Relaxed point defects in Cu2InAlS2Se2 (C2)

Each is one defect in a periodic cell, named by the atoms that it adds and removes. Nearby atoms may have rearranged, and its site needn't be the most stable one. Unless it was free, the lattice is the bulk crystal's, which may come from another functional.

One S vacancy (Al6Cu12In6S11Se12, charge -2), loosely relaxed in r2SCAN:
47
Lattice="-7.8709 -5.5459 3.9159 -7.8709 5.5459 3.9159 -7.8642 0 -7.8174" pbc="T T T"
Se -11.835 1.546 -5.7
S -13.65 -1.44 -3.912
Cu -11.778 -0.115 -3.851
In -7.827 -0.054 -3.884
S -9.91 -1.448 -3.838
In -15.662 0.045 -3.827
Se -15.726 -4.158 -2.137
Se -11.83 -4.223 -1.986
Al -9.935 -2.82 -1.981
Se -11.732 1.466 -1.992
Cu -9.817 3.009 -2.034
Al -17.671 -2.679 -1.895
Cu -13.684 -2.689 -1.936
Se -19.645 1.41 -1.873
Cu -17.688 2.86 -1.925
Al -13.54 3.07 -1.861
Se -7.871 1.497 -1.806
Se -15.587 1.597 -1.783
S -9.71 -1.513 -0.075
S -17.816 -1.395 -0.092
In -20.872 -0.832 -0.129
Cu -15.862 -0.195 -0.057
S -13.913 -1.458 0.008
Cu -7.845 -0.161 0.004
In -11.785 -0.091 0.017
In -3.879 -0.003 0.03
Cu -11.775 5.456 -0.048
S -5.941 -1.428 0.103
S -9.892 4.111 0.069
S -13.625 4.113 0.207
Se -11.769 -4.044 1.829
Se -15.756 1.45 1.797
Se -7.802 1.507 1.825
Cu -5.895 3.058 1.792
Al -13.77 -2.714 1.891
Se -7.839 -3.945 2.025
Al -5.757 -2.715 1.986
Cu -9.849 -2.547 1.988
Al -9.794 2.841 1.959
Se -11.744 1.463 2.128
Cu -13.774 2.845 2.089
S -13.626 -1.379 3.725
Cu -7.841 5.412 3.662
In -15.709 -0.007 3.917
S -9.656 4.082 3.886
S -9.859 -1.413 3.994
Cu -11.728 -0.06 4.041

One S vacancy (Al6Cu12In6S11Se12, charge -1, atomic moments summing to 0.5 μB), loosely relaxed in r2SCAN:
47
Lattice="-7.8709 -5.5459 3.9159 -7.8709 5.5459 3.9159 -7.8642 0 -7.8174" pbc="T T T"
Se -11.782 1.5 -5.693
S -13.661 -1.454 -3.924
Cu -11.786 -0.147 -3.859
In -15.683 0.011 -3.86
In -7.848 -0.043 -3.855
S -9.915 -1.455 -3.837
Se -15.704 -4.098 -2.069
Se -11.837 -4.232 -1.978
Al -9.93 -2.819 -1.984
Se -11.762 1.474 -2.032
Cu -9.832 3.004 -2.033
Al -17.669 -2.666 -1.896
Cu -13.664 -2.667 -1.934
Se -19.649 1.425 -1.923
Cu -17.694 2.883 -1.917
Al -13.656 2.964 -1.894
Se -15.653 1.541 -1.791
Se -7.875 1.512 -1.787
S -9.727 -1.5 -0.079
S -17.809 -1.378 -0.085
In -20.627 -0.63 -0.143
S -13.884 -1.451 0.031
Cu -15.835 -0.211 -0.012
Cu -7.852 -0.154 0.02
In -11.784 -0.055 0.023
In -3.886 -0.003 0.01
Cu -11.784 5.432 -0.049
S -5.948 -1.426 0.083
S -13.652 4.105 0.111
S -9.904 4.106 0.064
Se -11.773 -4.058 1.814
Se -15.746 1.469 1.798
Se -7.791 1.533 1.842
Cu -5.804 2.95 1.763
Al -13.759 -2.713 1.919
Se -7.828 -4.012 2.044
Al -5.787 -2.716 1.97
Cu -9.828 -2.579 1.962
Cu -13.762 2.875 2.045
Al -9.796 2.851 1.962
Se -11.747 1.473 2.13
S -13.632 -1.386 3.776
Cu -7.917 5.515 3.831
In -15.729 -0.013 3.892
S -9.678 4.083 3.9
S -9.873 -1.44 3.973
Cu -11.728 -0.084 4.012

One Se vacancy (Al6Cu12In6S12Se11, charge +2), relaxed in r2SCAN:
47
Lattice="-7.8709 -5.5459 3.9159 -7.8709 5.5459 3.9159 -7.8642 0 -7.8174" pbc="T T T"
Se -11.775 1.445 -5.755
In -7.812 0.108 -3.996
S -13.648 -1.41 -3.949
Cu -11.759 -0.136 -3.91
S -9.844 -1.379 -3.792
S -13.976 4.022 -3.847
Se -15.677 -4.069 -2.214
Se -11.788 1.48 -2.095
Al -17.661 -2.769 -1.997
Cu -14.197 -2.24 -1.94
Al -13.768 2.784 -1.926
Cu -9.839 2.918 -1.931
Cu -17.585 3.012 -1.872
Al -9.076 -2.198 -1.849
Se -15.745 1.459 -1.829
Se -7.867 1.497 -1.827
In -19.761 -0.459 -0.546
Cu -15.714 -0.301 -0.204
Cu -7.944 -0.25 -0.144
In -3.935 -0.034 -0.059
S -17.605 -1.542 -0.046
In -11.812 0.057 0.034
S -13.744 4.074 -0.041
S -13.799 -1.461 0.097
S -9.82 -1.487 0.107
S -5.998 -1.469 0.064
S -9.91 4.06 0.072
Cu -11.841 5.075 0.453
Se -7.876 1.434 1.744
Se -11.784 -4.056 1.76
Se -15.819 1.328 1.751
Al -13.753 -2.717 2.006
Al -5.926 -2.698 1.989
Al -9.842 2.793 1.981
Cu -13.964 2.909 1.97
Cu -5.889 2.889 1.956
Se -7.871 -4.067 2.096
Cu -9.826 -2.648 2.095
Se -11.865 1.507 2.155
Cu -7.934 5.341 3.816
S -13.662 -1.447 3.904
In -15.733 -0.038 3.944
In -7.875 -0.005 3.867
S -9.774 4.053 3.894
S -9.951 -1.413 3.999
Cu -11.815 -0.074 4.041
Se -11.741 1.605 5.839

One Se vacancy (Al6Cu12In6S12Se11, charge -2), loosely relaxed in r2SCAN:
47
Lattice="-7.8709 -5.5459 3.9159 -7.8709 5.5459 3.9159 -7.8642 0 -7.8174" pbc="T T T"
Se -11.808 1.493 -5.823
S -13.641 -1.485 -3.956
S -9.877 -1.376 -3.961
Cu -11.784 -0.12 -3.969
In -7.852 0.02 -4.003
Cu -15.746 5.387 -3.869
S -13.855 4.102 -3.843
Se -15.633 -3.982 -2.128
Se -11.821 1.481 -2.098
Al -10.342 -2.528 -1.967
Cu -12.728 -2.436 -2
Al -13.841 2.803 -2.021
Cu -17.799 2.852 -1.962
Cu -9.807 2.914 -2.015
Al -17.671 -2.697 -1.937
Se -15.776 1.41 -1.849
Se -7.819 1.455 -1.833
Se -19.681 1.315 -1.746
Cu -11.845 5.2 -0.27
S -17.662 -1.463 -0.07
In -3.942 -0.029 -0.102
S -13.815 -1.457 -0.001
S -9.697 -1.375 -0.004
Cu -15.751 -0.227 -0.005
Cu -7.785 -0.151 0.021
In -11.765 -0.001 0.027
S -13.763 3.99 -0.045
S -5.964 -1.526 0.067
S -9.905 4.032 0.051
In -19.679 0.179 1.008
Se -11.813 -4.143 1.615
Se -16.087 1.525 1.771
Se -7.861 1.496 1.827
Al -13.743 -2.708 1.897
Cu -9.849 -2.646 1.915
Al -5.809 -2.804 1.989
Cu -13.987 2.837 1.971
Al -9.854 2.808 1.977
Cu -5.891 3.001 1.966
Se -7.861 -4.097 2.054
Se -11.863 1.49 2.164
S -13.689 -1.445 3.817
In -15.763 0.012 3.813
S -9.965 -1.483 3.93
In -7.865 -0.102 3.873
S -9.77 4.068 3.874
Cu -11.804 -0.107 4.084

One Se vacancy (Al6Cu12In6S12Se11, charge +1, atomic moments summing to 0.7 μB), relaxed in r2SCAN:
47
Lattice="-7.8709 -5.5459 3.9159 -7.8709 5.5459 3.9159 -7.8642 0 -7.8174" pbc="T T T"
Se -11.763 1.43 -5.767
S -13.655 -1.378 -3.957
In -7.806 0.115 -3.994
Cu -11.744 -0.125 -3.904
S -9.826 -1.37 -3.784
S -14.039 4.026 -3.787
Se -15.675 -4.063 -2.211
Se -11.802 1.496 -2.088
Cu -14.195 -2.235 -1.961
Al -17.645 -2.739 -1.947
Se -19.599 1.684 -1.89
Al -13.798 2.798 -1.931
Cu -9.852 2.937 -1.932
Cu -17.579 3.037 -1.866
Al -8.989 -2.154 -1.847
Se -15.76 1.449 -1.793
Se -7.865 1.506 -1.828
In -19.798 -0.747 -0.986
Cu -15.661 -0.315 -0.188
Cu -7.964 -0.233 -0.149
S -17.544 -1.532 -0.018
In -3.939 -0.067 -0.049
In -11.804 0.071 0.034
S -13.75 4.062 -0.018
S -13.757 -1.483 0.08
S -9.831 -1.488 0.098
S -6.03 -1.457 0.059
S -9.924 4.052 0.088
Cu -11.852 5.075 0.472
Se -7.891 1.43 1.741
Se -11.776 -4.059 1.777
Se -15.844 1.303 1.758
Al -13.749 -2.721 1.997
Al -5.899 -2.69 1.984
Al -9.853 2.788 1.995
Cu -14.005 2.892 1.98
Cu -5.912 2.88 1.985
Se -7.862 -4.053 2.083
Cu -9.816 -2.636 2.087
Se -11.874 1.494 2.173
Cu -7.947 5.383 3.811
S -13.673 -1.45 3.89
In -7.877 0.014 3.883
S -9.76 4.056 3.888
S -9.932 -1.412 3.997
In -15.744 -0.047 3.953
Cu -11.803 -0.04 4.126

One Se vacancy (Al6Cu12In6S12Se11, charge -1, atomic moments summing to 0.7 μB), loosely relaxed in r2SCAN:
47
Lattice="-7.8709 -5.5459 3.9159 -7.8709 5.5459 3.9159 -7.8642 0 -7.8174" pbc="T T T"
Se -11.813 1.495 -5.798
Cu -11.806 -0.132 -3.954
In -7.888 0.015 -3.979
S -13.632 -1.518 -3.936
S -9.916 -1.41 -3.934
Cu -15.741 5.393 -3.859
S -13.834 4.137 -3.844
Se -15.663 -3.983 -2.099
Se -11.816 1.484 -2.103
Cu -12.796 -2.614 -1.986
Al -10.263 -2.61 -1.98
Al -13.823 2.816 -2.024
Cu -17.791 2.85 -1.955
Cu -9.807 2.926 -2.01
Al -17.694 -2.672 -1.909
Se -19.683 1.321 -1.807
Se -15.761 1.427 -1.837
Se -7.837 1.457 -1.826
Cu -11.848 5.26 -0.215
In -3.938 -0.032 -0.074
S -13.752 4.039 -0.073
S -13.768 -1.506 -0.045
S -17.68 -1.409 -0.033
S -9.748 -1.414 -0.036
Cu -15.715 -0.249 -0.029
Cu -7.831 -0.168 0.013
In -11.779 0.036 0.037
S -9.91 4.061 0.039
S -5.978 -1.51 0.068
In -19.719 0.256 0.848
Se -11.8 -4.136 1.653
Se -16.024 1.516 1.761
Se -7.86 1.48 1.829
Al -13.744 -2.724 1.894
Cu -9.842 -2.637 1.922
Cu -13.947 2.877 1.942
Al -5.825 -2.797 1.977
Al -9.85 2.823 1.974
Cu -5.899 2.996 1.971
Se -7.866 -4.092 2.068
Se -11.86 1.501 2.169
S -13.689 -1.449 3.807
In -15.748 0.017 3.83
S -9.941 -1.48 3.94
In -7.848 -0.095 3.901
S -9.761 4.071 3.883
Cu -11.795 -0.136 4.045

One Al vacancy (Al5Cu12In6S12Se12, charge -3), loosely relaxed in r2SCAN:
47
Lattice="-7.8709 -5.5459 3.9159 -7.8709 5.5459 3.9159 -7.8642 0 -7.8174" pbc="T T T"
Se -11.684 1.554 -5.703
Cu -11.851 -0.139 -4.058
In -7.858 0.07 -4.08
S -13.707 -1.471 -3.944
S -9.917 -1.438 -3.87
S -13.825 4.084 -3.851
Cu -15.683 5.421 -3.768
Se -15.892 -3.972 -2.117
Se -11.797 1.445 -2.09
Cu -13.882 -2.722 -1.963
Al -9.846 -2.692 -1.985
Al -13.764 2.811 -1.971
Cu -17.704 2.894 -1.94
Cu -9.817 2.978 -1.899
Se -11.814 -4.033 -1.826
Se -15.719 1.438 -1.835
Se -7.859 1.438 -1.824
S -9.745 -1.445 -0.078
S -13.7 4.073 -0.059
Cu -15.765 -0.19 0.036
Cu -7.844 -0.156 0.018
In -19.533 -0.12 0.045
In -11.816 -0.029 0.013
Cu -11.825 5.391 -0.035
S -17.58 -1.485 0.062
S -13.856 -1.469 0.075
S -5.974 -1.476 0.083
S -9.931 4.103 0.108
In -3.942 0.059 0.153
Se -11.813 -4.112 1.829
Se -15.734 1.511 1.826
Se -7.867 1.503 1.833
Cu -9.847 -2.572 1.926
Al -13.767 -2.746 1.97
Al -5.901 -2.744 1.99
Al -9.828 2.848 2.007
Cu -5.805 2.838 1.967
Cu -13.77 2.958 1.967
Se -7.873 -4.11 2.089
Se -11.813 1.502 2.101
S -13.678 -1.476 3.87
S -9.933 -1.518 3.909
Cu -11.745 -0.215 3.861
In -7.999 -0.125 3.875
In -15.721 -0.037 3.897
S -9.756 4.099 3.894
Se -11.821 1.429 5.751

One Al vacancy (Al5Cu12In6S12Se12, charge -2, atomic moments summing to 0.8 μB), loosely relaxed in r2SCAN:
47
Lattice="-7.8709 -5.5459 3.9159 -7.8709 5.5459 3.9159 -7.8642 0 -7.8174" pbc="T T T"
Se -11.694 1.528 -5.673
In -7.865 0.066 -4.064
S -13.712 -1.472 -3.952
Cu -11.853 -0.151 -4.03
S -9.919 -1.447 -3.872
S -13.815 4.092 -3.847
Cu -15.673 5.429 -3.785
Se -15.923 -3.976 -2.132
Se -11.797 1.452 -2.082
Cu -13.898 -2.712 -1.972
Al -9.849 -2.698 -1.982
Al -13.769 2.812 -1.962
Cu -17.701 2.891 -1.944
Cu -9.831 2.976 -1.905
Se -11.826 -4.034 -1.82
Se -15.721 1.436 -1.827
Se -7.869 1.44 -1.824
S -9.738 -1.448 -0.078
S -13.709 4.082 -0.056
Cu -7.842 -0.16 0.015
In -19.527 -0.101 0.036
In -11.812 -0.039 0.012
Cu -11.827 5.393 -0.023
S -17.576 -1.476 0.071
S -13.869 -1.48 0.07
S -5.962 -1.46 0.071
Cu -15.762 -0.179 0.055
In -3.917 0.045 0.13
S -9.934 4.105 0.101
Se -11.806 -4.105 1.833
Se -15.73 1.508 1.829
Se -7.845 1.496 1.827
Cu -9.847 -2.562 1.928
Al -13.775 -2.753 1.974
Al -5.889 -2.747 1.97
Al -9.821 2.841 1.994
Cu -5.802 2.852 1.971
Cu -13.767 2.958 1.967
Se -7.872 -4.094 2.086
Se -11.81 1.496 2.096
S -13.678 -1.472 3.868
S -9.935 -1.523 3.914
Cu -11.743 -0.222 3.856
In -8.009 -0.115 3.881
In -15.728 -0.036 3.906
S -9.738 4.094 3.889
Se -11.81 1.428 5.738

One In vacancy (Al6Cu12In5S12Se12, charge -3), loosely relaxed in r2SCAN:
47
Lattice="-7.8709 -5.5459 3.9159 -7.8709 5.5459 3.9159 -7.8642 0 -7.8174" pbc="T T T"
Se -11.805 1.476 -5.712
S -13.764 -1.385 -3.97
S -9.915 -1.462 -3.853
Cu -11.839 -0.229 -3.933
In -7.868 -0.021 -3.926
S -13.834 4.094 -3.848
Se -15.745 -4.056 -2.086
Al -17.736 -2.652 -2.059
Se -11.806 1.481 -2.093
Cu -13.766 -2.556 -2.035
Se -15.711 1.389 -2.023
Cu -9.828 2.927 -1.956
Al -9.826 -2.709 -1.95
Al -13.871 2.764 -1.944
Cu -17.594 2.86 -1.939
Se -11.8 -4.066 -1.817
Se -7.863 1.449 -1.786
Cu -15.732 -0.105 -0.176
S -17.612 -1.47 -0.056
S -9.748 -1.469 -0.035
In -19.656 -0.024 -0.023
In -11.801 -0.019 -0.003
In -3.946 -0.032 0.019
S -13.682 4.089 -0.048
Cu -11.794 5.378 -0.011
S -13.863 -1.461 0.056
S -5.999 -1.468 0.067
S -9.915 4.083 0.073
Cu -7.873 -0.095 0.154
Se -11.813 -4.075 1.817
Se -15.749 1.453 1.785
Cu -6.019 2.854 1.946
Al -13.781 -2.715 1.963
Cu -9.849 -2.57 2.047
Se -7.891 1.363 2.041
Al -9.721 2.749 1.965
Cu -13.777 2.923 1.967
Se -7.865 -4.06 2.086
Al -5.875 -2.65 2.067
Se -11.802 1.478 2.095
S -13.697 -1.474 3.872
Cu -11.77 -0.233 3.893
In -15.733 -0.02 3.919
S -9.766 4.086 3.868
Cu -7.869 5.382 3.904
S -9.848 -1.389 3.979
Se -11.809 1.475 5.707

One In vacancy (Al6Cu12In5S12Se12, charge -2, atomic moments summing to 0.8 μB), relaxed in r2SCAN:
47
Lattice="-7.8709 -5.5459 3.9159 -7.8709 5.5459 3.9159 -7.8642 0 -7.8174" pbc="T T T"
Se -11.806 1.472 -5.714
S -13.762 -1.386 -3.966
S -9.907 -1.459 -3.866
Cu -11.839 -0.239 -3.931
In -7.852 -0.011 -3.93
S -13.836 4.099 -3.863
Se -15.739 -4.053 -2.088
Al -17.734 -2.659 -2.054
Se -11.802 1.469 -2.102
Al -9.825 -2.711 -1.957
Cu -13.76 -2.551 -2.032
Se -15.737 1.396 -2.029
Al -13.852 2.765 -1.976
Cu -9.829 2.928 -1.964
Cu -17.612 2.86 -1.923
Se -11.799 -4.064 -1.813
Se -7.867 1.447 -1.778
Cu -15.725 -0.082 -0.165
S -17.609 -1.462 -0.06
S -13.683 4.072 -0.062
S -9.733 -1.454 -0.037
In -19.654 -0.018 -0.021
In -11.802 -0.016 -0.001
In -3.936 -0.029 0.017
Cu -11.8 5.376 -0.006
S -13.863 -1.462 0.062
S -5.994 -1.462 0.06
S -9.92 4.072 0.07
Cu -7.853 -0.081 0.168
Se -11.808 -4.077 1.815
Se -15.735 1.456 1.773
Al -13.779 -2.721 1.971
Cu -9.852 -2.569 2.036
Al -9.728 2.75 1.969
Cu -6.03 2.838 1.953
Cu -13.772 2.927 1.965
Se -7.875 -4.059 2.08
Al -5.892 -2.647 2.057
Se -7.893 1.348 2.091
Se -11.803 1.473 2.099
S -13.701 -1.48 3.884
Cu -11.772 -0.235 3.908
In -15.741 -0.029 3.915
S -9.759 4.084 3.871
Cu -7.869 5.39 3.904
S -9.863 -1.396 3.971
Se -11.821 1.48 5.707

One interstitial S atom (Al6Cu12In6S13Se12, charge -2), loosely relaxed in r2SCAN:
49
Lattice="-7.8709 -5.5459 3.9159 -7.8709 5.5459 3.9159 -7.8642 0 -7.8174" pbc="T T T"
Se -11.704 1.395 -5.773
S -13.66 -1.411 -4.045
In -7.853 -0.047 -4.006
S -13.641 4.108 -4.003
Cu -11.85 -0.06 -3.819
S -10.069 -1.4 -3.421
Se -15.593 -3.716 -2.059
Se -12.016 1.592 -2.09
Cu -9.914 2.761 -2.127
S -16.136 4.159 -2.092
Al -17.668 -2.677 -1.988
Cu -13.575 -2.449 -1.991
Se -7.874 1.439 -1.85
Al -14.14 3.047 -1.922
Se -11.822 -4.111 -1.773
Al -9.857 -2.762 -1.725
Se -15.686 1.102 -1.702
Cu -17.63 2.689 -1.295
S -9.912 4.015 -0.224
S -17.62 -1.487 -0.059
In -3.943 -0.1 -0.069
In -11.784 -0.007 -0.109
S -6.028 -1.468 0.028
Cu -7.884 -0.137 0.008
In -19.567 0.044 -0.04
Cu -11.727 5.349 0.017
S -13.772 -1.484 0.108
S -9.742 -1.467 0.132
Cu -23.375 0.002 0.139
S -13.592 4.091 0.093
Cu -15.687 -0.334 0.185
Al -9.919 2.798 1.691
Se -11.83 -4.071 1.81
Se -7.871 1.49 1.811
Al -5.873 -2.701 1.923
Se -15.761 1.43 1.89
Cu -5.8 2.864 1.901
Al -13.773 -2.735 1.976
Cu -9.832 -2.699 2.035
Se -11.819 1.416 2.036
Cu -13.782 2.866 1.993
Se -7.821 -4.079 2.125
S -9.811 4.297 3.236
S -13.68 -1.465 3.87
S -10.003 -1.445 3.936
Cu -11.836 -0.117 3.915
In -7.915 -0.069 3.887
In -15.775 -0.088 3.975
Se -11.719 1.58 5.679

One interstitial S atom (Al6Cu12In6S13Se12, charge -1, atomic moments summing to 0.8 μB), loosely relaxed in r2SCAN:
49
Lattice="-7.8709 -5.5459 3.9159 -7.8709 5.5459 3.9159 -7.8642 0 -7.8174" pbc="T T T"
Se -11.729 1.398 -5.76
S -13.689 -1.406 -4.009
In -7.827 -0.066 -3.959
S -13.686 4.117 -4.006
Cu -11.856 -0.081 -3.828
Cu -15.643 5.49 -3.791
S -10.058 -1.408 -3.483
Se -15.633 -3.804 -2.07
Se -11.984 1.576 -2.093
Cu -9.897 2.779 -2.111
S -16.081 4.107 -2.081
Al -17.694 -2.69 -1.994
Cu -13.632 -2.487 -1.982
Al -14.057 3.013 -1.912
Se -11.827 -4.109 -1.788
Se -7.872 1.445 -1.847
Al -9.862 -2.759 -1.75
Se -15.665 1.107 -1.672
Cu -17.576 2.654 -1.332
S -9.902 4.036 -0.21
S -17.638 -1.493 -0.068
In -3.974 -0.053 -0.076
In -11.803 -0.003 -0.083
S -6.024 -1.46 0.038
Cu -7.885 -0.139 0.007
In -19.586 0.037 -0.041
Cu -11.721 5.364 0.014
S -13.801 -1.487 0.087
S -9.752 -1.455 0.099
S -13.571 4.087 0.097
Cu -15.715 -0.33 0.225
Al -9.892 2.82 1.699
Se -11.82 -4.053 1.796
Se -7.861 1.504 1.803
Al -5.862 -2.677 1.944
Se -15.751 1.453 1.894
Cu -5.8 2.879 1.894
Al -13.773 -2.729 1.968
Cu -9.819 -2.68 2.018
Se -11.798 1.439 2.045
Cu -13.763 2.876 2.006
Se -7.811 -4.07 2.119
S -9.824 4.308 3.282
S -13.661 -1.455 3.86
S -9.984 -1.445 3.934
Cu -11.81 -0.115 3.898
In -7.93 -0.03 3.877
In -15.75 -0.084 3.96
Se -11.718 1.575 5.683

One interstitial Se atom (Al6Cu12In6S12Se13, charge -2), loosely relaxed in r2SCAN:
49
Lattice="-7.8709 -5.5459 3.9159 -7.8709 5.5459 3.9159 -7.8642 0 -7.8174" pbc="T T T"
Se -11.742 1.437 -5.661
S -13.872 4.062 -4.001
S -9.962 -1.549 -3.921
Cu -11.847 -0.306 -3.912
Cu -15.734 5.392 -3.881
In -7.852 -0.116 -3.748
S -13.656 -1.655 -3.553
Al -13.758 2.715 -2.186
Se -11.787 1.38 -2.141
Se -15.719 -4.169 -1.981
Al -17.677 -2.772 -1.917
Al -9.418 -2.502 -1.885
Se -15.715 1.359 -1.915
Se -8.1 1.902 -1.87
Cu -17.679 2.805 -1.941
Cu -10.133 3.148 -1.881
Se -11.563 -4.015 -1.741
Cu -13.673 -2.878 -1.663
Se -7.272 -1.303 -1.576
S -13.549 4.02 -0.446
Cu -15.793 -0.34 -0.176
S -17.713 -1.483 -0.079
Cu -8.444 0.251 -0.137
Cu -11.813 5.418 -0.045
S -13.885 -1.525 0.138
S -10.022 -1.419 0.131
In -3.948 -0.137 0.106
In -11.987 0.066 0.072
In -19.702 -0.035 0.179
S -9.958 4.13 0.209
S -5.904 -1.177 0.991
Cu -13.803 2.556 1.316
Se -15.775 1.1 1.713
Se -7.913 1.477 1.831
Se -11.93 -4.194 1.911
Cu -5.871 2.816 1.909
Cu -9.931 -2.726 2.009
Al -9.858 2.831 2.05
Se -7.876 -4.101 2.114
Al -13.837 -2.723 2.062
Se -11.853 1.522 2.224
Al -5.791 -2.848 2.322
In -7.759 -0.192 3.81
S -13.599 -1.481 3.936
Cu -11.73 -0.201 3.949
In -15.687 -0.108 3.945
S -9.891 -1.534 3.985
S -9.732 4.052 3.957
Se -11.776 1.341 5.828

One interstitial Se atom (Al6Cu12In6S12Se13, charge -1, atomic moments summing to 0.8 μB), loosely relaxed in r2SCAN:
49
Lattice="-7.8709 -5.5459 3.9159 -7.8709 5.5459 3.9159 -7.8642 0 -7.8174" pbc="T T T"
Se -11.761 1.458 -5.646
S -13.866 4.092 -3.982
S -10.006 -1.527 -3.917
Cu -11.873 -0.266 -3.896
Cu -15.741 5.398 -3.879
In -7.874 -0.136 -3.783
S -13.701 -1.591 -3.604
Al -13.743 2.737 -2.169
Se -11.774 1.391 -2.114
Se -15.723 -4.157 -1.979
Al -17.684 -2.77 -1.901
Al -9.526 -2.584 -1.911
Se -15.727 1.415 -1.866
Cu -17.713 2.841 -1.946
Cu -9.981 3.041 -1.886
Se -11.612 -4.018 -1.762
Se -8 1.724 -1.776
Cu -13.696 -2.83 -1.729
Se -7.326 -1.502 -1.659
S -13.533 4.052 -0.422
Cu -15.763 -0.393 -0.217
S -17.694 -1.509 -0.038
Cu -7.999 0.007 0.035
Cu -11.767 5.418 -0.05
S -13.843 -1.534 0.125
S -9.923 -1.427 0.143
In -3.946 -0.062 0.099
In -19.681 -0.014 0.117
In -11.909 0.02 0.07
S -9.932 4.115 0.164
S -5.996 -1.038 0.938
Cu -13.838 2.45 1.218
Se -15.822 1.039 1.686
Se -11.898 -4.179 1.883
Se -7.95 1.529 1.907
Cu -5.883 2.844 1.933
Cu -9.956 -2.689 2.036
Al -9.905 2.874 2.046
Se -7.909 -4.078 2.119
Al -13.804 -2.725 2.053
Se -11.871 1.515 2.2
Al -5.889 -2.765 2.267
S -13.618 -1.484 3.937
In -7.837 -0.14 3.892
S -9.935 -1.508 4.016
Cu -11.776 -0.171 3.97
In -15.68 -0.083 3.963
S -9.764 4.088 3.953
Se -11.842 1.428 5.799

One interstitial Al atom (Al7Cu12In6S12Se12, charge +3), loosely relaxed in r2SCAN:
49
Lattice="-7.8709 -5.5459 3.9159 -7.8709 5.5459 3.9159 -7.8642 0 -7.8174" pbc="T T T"
Se -11.815 1.486 -5.696
S -13.67 -1.422 -3.858
S -9.934 -1.417 -3.93
Cu -11.803 -0.148 -3.92
In -15.745 -0.006 -3.859
In -7.855 -0.007 -3.948
S -13.868 4.064 -3.866
Cu -15.767 5.237 -3.683
Se -15.737 -4.058 -2.129
Al -10.043 -2.688 -2.099
Se -11.795 1.484 -2.113
Cu -17.691 2.915 -1.951
Cu -9.827 2.897 -1.95
Al -17.704 -2.713 -1.937
Cu -13.786 -2.62 -1.924
Al -13.77 2.834 -1.943
Se -11.884 -4.118 -1.817
Se -15.741 1.487 -1.755
Se -7.853 1.475 -1.832
Cu -15.708 -0.338 -0.247
S -9.81 -1.408 -0.143
Al -7.871 -2.64 0.014
S -17.613 -1.481 -0.013
In -19.675 -0.075 0.012
Cu -7.871 -0.083 -0.005
In -12.022 0.157 0.034
In -3.706 0.155 -0.037
S -13.708 4.064 -0.011
Cu -11.836 5.327 -0.027
S -13.842 -1.494 0.078
S -10 4.023 0.053
S -5.941 -1.413 0.174
Se -11.764 -4.08 1.724
Se -7.892 1.467 1.842
Cu -9.833 -2.606 1.916
Se -15.824 1.532 1.946
Se -7.788 -4.04 1.992
Al -13.738 -2.759 1.974
Al -9.87 2.789 1.967
Cu -5.92 2.893 1.969
Cu -13.757 2.955 2.008
Al -5.705 -2.695 2.126
Se -11.851 1.468 2.199
S -13.61 -1.529 3.892
S -9.9 -1.483 3.947
In -15.74 -0.341 3.908
Cu -11.769 -0.224 3.931
S -9.766 4.042 3.871
Se -11.735 1.425 5.74

One interstitial In atom (Al6Cu12In7S12Se12, charge +3), relaxed in r2SCAN:
49
Lattice="-7.8709 -5.5459 3.9159 -7.8709 5.5459 3.9159 -7.8642 0 -7.8174" pbc="T T T"
Se -11.884 1.517 -5.624
Cu -11.84 -0.286 -4.054
In -8.106 0.146 -3.851
S -9.976 -1.482 -3.78
S -13.75 -1.445 -3.829
In -15.817 -0.033 -3.832
S -13.957 4.131 -3.825
Se -15.823 -4.033 -2.064
Se -11.918 1.468 -2.126
Al -13.927 2.814 -1.998
Al -17.782 -2.675 -1.871
Al -10.002 -2.686 -1.861
Cu -13.866 -2.618 -1.858
Cu -17.8 2.939 -1.859
Cu -9.909 2.968 -1.865
Se -11.917 -4.082 -1.762
Se -15.863 1.482 -1.751
Se -7.978 1.505 -1.698
Cu -15.831 -0.218 -0.06
In -11.917 -0.175 -0.089
Cu -11.727 2.73 -0.092
S -13.812 4.19 -0.078
S -9.817 -1.467 0.046
In -19.757 -0.015 0.04
Cu -11.844 5.371 0.018
S -13.982 -1.478 0.134
S -17.714 -1.446 0.052
Cu -7.995 -0.135 0.063
In -3.895 0.108 0.078
S -9.909 4.161 0.199
S -6.056 -1.319 0.262
Se -11.898 -4.08 1.841
Se -15.981 1.334 1.869
Se -7.923 1.47 1.901
Al -13.854 -2.73 2.04
Cu -9.967 -2.614 2.032
Cu -5.985 2.934 2.034
Al -5.976 -2.729 2.13
Se -11.733 1.41 2.123
In -13.92 2.875 2.092
Al -9.774 2.92 2.115
Se -7.981 -4.015 2.183
Cu -7.954 5.418 3.948
S -13.708 -1.49 3.952
S -10.002 -1.455 4.019
S -9.814 4.121 4.013
Cu -11.871 -0.208 4.093
In -15.666 -0.017 4.092
Se -11.885 1.505 5.778
